Relaxed crystal structures

MgNi3P2 (C2/m), relaxed in PBEsol:
{"group": "C2/m", "cell": {"a": 14.756, "b": 3.527, "c": 8.938, "beta": 107.17}, "sites": [["Mg", "2a", 0, 0, 0], ["Mg", "4i", 0.1538, 0, 0.6975], ["Ni", "2d", 0, 0.5, 0.5], ["Ni", "4i", 0.0433, 0, 0.3253], ["Ni", "4i", 0.2217, 0, 0.3883], ["Ni", "4i", 0.3187, 0, 0.0348], ["Ni", "4i", 0.3821, 0, 0.8053], ["P", "4i", 0.1984, 0, 0.1337], ["P", "4i", 0.3626, 0, 0.5468], ["P", "4i", 0.459, 0, 0.2166]]}
